Relaxed structures: Immm LiC(112) on Fm-3m MgO(100)

3 cells of LiC(112) on 8 of MgO(100), with [1-10] along [011]; the film is strained by +1.7% and −2.3% in the plane and +1.1% along its normal. The learned potential PET-MAD placed the film on the substrate, for up to three pairs of terminations. DFT then relaxed up to 6 Å on each side of the interface, with the rest of the substrate held and the rest of the film rigid, and the same atoms of each slab alone.

The interface (60 C, 60 Li, 72 Mg and 72 O atoms), relaxed in r2SCAN+rVV10:
264
Lattice="-5.9181 0 0 -2.9591 -11.8363 0 0 0 50.4" pbc="T T F"
O -7.4 -10.357 6.716
O -4.441 -10.357 6.716
Mg -5.921 -8.878 6.732
Mg -2.962 -8.878 6.732
O -7.4 -7.398 6.716
O -4.441 -7.398 6.716
Mg -5.921 -5.918 6.732
Mg -2.962 -5.918 6.732
O -4.441 -4.439 6.716
O -1.482 -4.439 6.716
Mg -5.921 -2.959 6.732
Mg -2.962 -2.959 6.732
O -4.441 -1.48 6.716
O -1.482 -1.48 6.716
Mg -2.962 0 6.732
Mg -0.003 0 6.732
Mg -7.4 -10.357 8.82
Mg -4.441 -10.357 8.82
O -5.921 -8.878 8.839
O -2.962 -8.878 8.839
Mg -7.4 -7.398 8.82
Mg -4.441 -7.398 8.82
O -5.921 -5.919 8.839
O -2.962 -5.919 8.839
Mg -4.441 -4.439 8.82
Mg -1.482 -4.439 8.82
O -5.921 -2.96 8.839
O -2.962 -2.96 8.839
Mg -4.441 -1.48 8.82
Mg -1.482 -1.48 8.82
O -2.962 -0.001 8.839
O -0.003 -0.001 8.839
O -7.399 -10.357 10.932
O -4.44 -10.357 10.932
Mg -5.92 -8.878 10.915
Mg -2.961 -8.878 10.915
O -7.399 -7.398 10.932
O -4.44 -7.398 10.932
Mg -5.92 -5.919 10.915
Mg -2.961 -5.919 10.915
O -4.44 -4.439 10.932
O -1.481 -4.439 10.932
Mg -5.92 -2.959 10.915
Mg -2.961 -2.959 10.915
O -4.44 -1.48 10.932
O -1.481 -1.48 10.932
Mg -2.961 0 10.915
Mg -0.002 0 10.915
Mg -7.398 -10.357 13.015
Mg -4.439 -10.357 13.015
O -5.918 -8.877 13.015
O -2.959 -8.877 13.015
Mg -7.398 -7.398 13.015
Mg -4.439 -7.398 13.015
O -5.918 -5.918 13.015
O -2.959 -5.918 13.015
Mg -4.439 -4.439 13.015
Mg -1.48 -4.439 13.015
O -5.918 -2.959 13.015
O -2.959 -2.959 13.015
Mg -4.439 -1.48 13.015
Mg -1.48 -1.48 13.015
O -2.959 0 13.015
O 0 0 13.015
O -7.398 -10.357 15.107
O -4.439 -10.357 15.107
Mg -5.918 -8.877 15.107
Mg -2.959 -8.877 15.107
O -7.398 -7.398 15.107
O -4.439 -7.398 15.107
Mg -5.918 -5.918 15.107
Mg -2.959 -5.918 15.107
O -4.439 -4.439 15.107
O -1.48 -4.439 15.107
Mg -5.918 -2.959 15.107
Mg -2.959 -2.959 15.107
O -4.439 -1.48 15.107
O -1.48 -1.48 15.107
Mg -2.959 0 15.107
Mg 0 0 15.107
Mg -7.398 -10.357 17.2
Mg -4.439 -10.357 17.2
O -5.918 -8.877 17.2
O -2.959 -8.877 17.2
Mg -7.398 -7.398 17.2
Mg -4.439 -7.398 17.2
O -5.918 -5.918 17.2
O -2.959 -5.918 17.2
Mg -4.439 -4.439 17.2
Mg -1.48 -4.439 17.2
O -5.918 -2.959 17.2
O -2.959 -2.959 17.2
Mg -4.439 -1.48 17.2
Mg -1.48 -1.48 17.2
O -2.959 0 17.2
O 0 0 17.2
O -7.395 -10.375 19.298
O -4.44 -10.373 19.292
Mg -5.917 -8.887 19.285
Mg -2.962 -8.888 19.281
O -7.395 -7.399 19.279
O -4.44 -7.393 19.275
Mg -5.917 -5.906 19.29
Mg -2.957 -5.905 19.286
O -4.438 -4.421 19.306
O -1.473 -4.426 19.299
Mg -5.916 -2.955 19.315
Mg -2.952 -2.956 19.317
O -4.436 -1.481 19.332
O -1.474 -1.482 19.324
Mg -5.918 -0.006 19.313
Mg -2.955 -0.009 19.312
O -2.976 -8.899 21.329
Mg -7.393 -7.4 21.34
Mg -4.445 -7.398 21.337
O -2.95 -5.897 21.34
Mg -7.393 -10.357 21.398
Mg -4.447 -10.363 21.398
O -5.909 -8.889 21.359
O -5.918 -5.904 21.38
Mg -4.441 -4.442 21.423
Mg -1.46 -4.441 21.417
O -2.93 -2.963 21.449
O -5.923 -2.965 21.473
Mg -4.435 -1.479 21.46
Mg -1.463 -1.474 21.458
O -2.934 0.001 21.452
O -0.016 0 21.457
O -7.414 -10.265 23.445
Mg -2.969 -8.839 23.362
O -7.438 -7.4 23.368
O -4.404 -7.414 23.357
Mg -2.951 -5.982 23.374
Mg -5.948 -8.798 23.471
Mg -5.902 -6.012 23.509
Mg -2.956 -2.98 23.522
O -4.398 -1.498 23.5
Mg -8.817 -11.79 23.611
Mg -5.952 -11.791 23.598
O -4.391 -4.527 23.572
O -1.497 -4.503 23.637
O -4.452 -10.296 23.709
Mg -5.877 -2.996 23.656
O -1.464 -1.458 23.779
Li -4.858 -9.897 25.701
Li -1.235 -4.826 25.683
Li -4.414 -5.028 25.751
C -7.678 -11.671 25.876
C -6.001 -7.92 25.931
C -5.794 -6.688 25.898
C -5.729 -3.348 25.976
Li -0.38 -1.3 25.99
Li -7.515 -9.387 26.098
C -6.549 -11.26 26.228
Li -3.235 -1.462 26.205
C -4.626 -2.935 26.368
C -2.803 -5.412 27.313
C -3.642 -9.493 27.47
Li -4.285 -7.171 27.533
Li -7.183 -7.134 27.777
C -1.795 -1.523 27.753
Li -5.196 -11.064 27.897
Li -3.241 -3.169 27.946
Li -8.211 -11.215 27.995
C -2.721 -8.828 27.995
C -1.892 -4.944 28.037
Li -6.305 -3.247 28.031
C -0.811 -0.946 28.257
C -5.809 -7.279 29.526
C -6.805 -11.22 29.638
C -4.86 -3.388 29.639
Li -7.282 -8.88 29.741
Li -4.301 -9.007 29.809
Li -3.345 -5.129 29.822
Li -6.347 -5.041 29.759
Li -2.402 -1.137 29.91
Li -5.291 -1.04 29.858
C -4.795 -6.74 30.02
C -5.79 -10.627 30.06
C -3.857 -2.805 30.105
C -2.922 -9.082 31.498
C -1.935 -5.137 31.498
C -0.949 -1.191 31.498
Li -7.373 -10.855 31.834
Li -4.405 -10.754 31.757
Li -6.387 -6.909 31.834
Li -3.418 -6.809 31.757
Li -5.401 -2.964 31.834
Li -2.432 -2.863 31.757
C -7.868 -8.584 32.097
C -6.881 -4.638 32.097
C -5.895 -0.693 32.097
C -5.944 -10.906 33.474
C -4.958 -6.961 33.474
C -3.972 -3.016 33.474
Li -6.441 -8.633 33.733
Li -5.455 -4.687 33.733
Li -4.468 -0.742 33.733
Li -3.491 -8.734 33.809
Li -2.505 -4.788 33.809
Li -1.519 -0.843 33.809
C -4.972 -10.408 34.073
C -3.986 -6.462 34.073
C -3 -2.517 34.073
C -7.98 -8.785 35.45
C -6.994 -4.84 35.45
C -6.008 -0.894 35.45
Li -3.545 -10.457 35.708
Li -2.559 -6.512 35.708
Li -1.573 -2.566 35.708
Li -6.514 -10.558 35.785
Li -5.528 -6.613 35.785
Li -4.541 -2.667 35.785
C -7.008 -8.287 36.049
C -6.022 -4.341 36.049
C -5.036 -0.396 36.049
C -5.085 -10.609 37.426
C -4.098 -6.664 37.426
C -3.112 -2.719 37.426
Li -5.582 -8.336 37.684
Li -4.595 -4.391 37.684
Li -3.609 -0.445 37.684
Li -2.632 -8.437 37.761
Li -1.646 -4.491 37.761
Li -0.659 -0.546 37.761
C -4.113 -10.111 38.025
C -3.126 -6.165 38.025
C -2.14 -2.22 38.025
C -7.135 -8.52 39.449
C -6.149 -4.574 39.449
C -5.162 -0.629 39.449
Li -5.649 -10.252 39.715
Li -2.685 -10.159 39.66
Li -4.663 -6.306 39.715
Li -1.698 -6.214 39.66
Li -3.676 -2.361 39.715
Li -0.712 -2.268 39.66
C -6.132 -7.943 39.916
C -5.146 -3.997 39.916
C -4.159 -0.052 39.916
C -4.22 -10.318 41.382
C -3.234 -6.372 41.382
C -2.248 -2.427 41.382
Li -4.721 -8.023 41.61
Li -3.734 -4.077 41.61
Li -2.748 -0.132 41.61
Li -7.704 -8.12 41.696
Li -6.717 -4.175 41.696
Li -5.731 -0.229 41.696
C -3.253 -9.784 41.96
C -2.266 -5.838 41.96
C -1.28 -1.893 41.96
C -6.327 -8.232 43.386
C -5.341 -4.287 43.386
C -4.354 -0.341 43.386
Li -7.619 -9.927 43.465
Li -6.632 -5.982 43.465
Li -5.646 -2.036 43.465
Li -4.949 -9.954 43.567
Li -3.963 -6.008 43.567
Li -2.976 -2.063 43.567
C -6.27 -11.588 43.735
C -5.283 -7.642 43.735
C -4.297 -3.697 43.735

The strained slab of Immm LiC(112) alone (60 C and 60 Li atoms), relaxed in r2SCAN+rVV10:
120
Lattice="-5.9181 0 0 -2.9591 -11.8363 0 0 0 32" pbc="T T F"
C -7.595 -11.588 7.029
C -6.608 -7.643 7.029
C -5.622 -3.698 7.029
Li -7.952 -9.249 7.166
Li -6.966 -5.304 7.166
Li -5.98 -1.358 7.166
Li -5.258 -9.294 7.292
Li -4.272 -5.348 7.292
Li -3.286 -1.403 7.292
C -6.56 -10.972 7.365
C -5.574 -7.027 7.365
C -4.587 -3.082 7.365
C -3.717 -9.408 8.795
C -2.731 -5.463 8.795
C -1.745 -1.517 8.795
Li -5.188 -11.077 9.052
Li -4.201 -7.132 9.052
Li -3.215 -3.187 9.052
Li -8.167 -11.18 9.15
Li -7.18 -7.234 9.15
Li -6.194 -3.289 9.15
C -2.742 -8.881 9.371
C -1.756 -4.935 9.372
C -0.769 -0.99 9.371
C -6.763 -11.258 10.836
C -5.776 -7.313 10.836
C -4.79 -3.367 10.836
Li -7.245 -8.945 11.034
Li -6.259 -5 11.034
Li -5.272 -1.054 11.034
Li -4.291 -9.053 11.096
Li -3.304 -5.107 11.096
Li -2.318 -1.162 11.096
C -5.755 -10.685 11.304
C -4.769 -6.739 11.304
C -3.782 -2.794 11.304
C -2.871 -9.097 12.737
C -1.884 -5.151 12.737
C -0.898 -1.206 12.737
Li -4.354 -10.768 12.996
Li -3.368 -6.823 12.996
Li -2.381 -2.878 12.996
Li -7.322 -10.869 13.072
Li -6.336 -6.924 13.072
Li -5.35 -2.978 13.072
C -7.817 -8.598 13.336
C -6.83 -4.653 13.336
C -5.844 -0.707 13.336
C -5.893 -10.921 14.713
C -4.907 -6.975 14.713
C -3.921 -3.03 14.713
Li -3.441 -8.748 15.048
Li -6.39 -8.647 14.971
Li -2.454 -4.803 15.048
Li -5.404 -4.702 14.971
Li -1.468 -0.857 15.048
Li -4.417 -0.756 14.971
C -4.921 -10.422 15.312
C -3.935 -6.477 15.312
C -2.949 -2.532 15.312
C -7.929 -8.8 16.688
C -6.943 -4.854 16.688
C -5.957 -0.909 16.688
Li -3.494 -10.472 16.947
Li -2.508 -6.526 16.947
Li -1.522 -2.581 16.947
Li -6.463 -10.572 17.024
Li -5.477 -6.627 17.024
Li -4.49 -2.682 17.024
C -6.957 -8.301 17.287
C -5.971 -4.356 17.287
C -4.985 -0.41 17.287
C -5.034 -10.624 18.664
C -4.047 -6.678 18.664
C -3.061 -2.733 18.664
Li -5.53 -8.35 18.923
Li -4.544 -4.405 18.923
Li -3.558 -0.46 18.923
Li -2.581 -8.451 18.999
Li -1.595 -4.506 18.999
Li -0.608 -0.56 18.999
C -4.062 -10.125 19.263
C -3.075 -6.18 19.263
C -2.089 -2.235 19.263
C -7.084 -8.534 20.688
C -6.097 -4.588 20.688
C -5.111 -0.643 20.688
Li -2.634 -10.174 20.899
Li -1.647 -6.228 20.899
Li -0.661 -2.283 20.899
Li -5.598 -10.266 20.953
Li -4.612 -6.321 20.953
Li -3.625 -2.375 20.953
C -6.081 -7.957 21.155
C -5.095 -4.012 21.155
C -4.108 -0.066 21.155
C -4.169 -10.332 22.621
C -3.183 -6.387 22.621
C -2.197 -2.441 22.621
Li -4.67 -8.037 22.848
Li -3.683 -4.092 22.848
Li -2.697 -0.146 22.848
Li -7.652 -8.135 22.934
Li -6.666 -4.189 22.934
Li -5.68 -0.244 22.934
C -3.202 -9.798 23.198
C -2.215 -5.853 23.198
C -1.229 -1.907 23.198
C -6.276 -8.247 24.625
C -5.29 -4.301 24.625
C -4.303 -0.356 24.625
Li -7.568 -9.942 24.704
Li -6.581 -5.996 24.704
Li -5.595 -2.051 24.704
Li -4.898 -9.968 24.806
Li -3.912 -6.023 24.806
Li -2.925 -2.077 24.806
C -6.219 -11.602 24.973
C -5.232 -7.657 24.973
C -4.246 -3.711 24.973
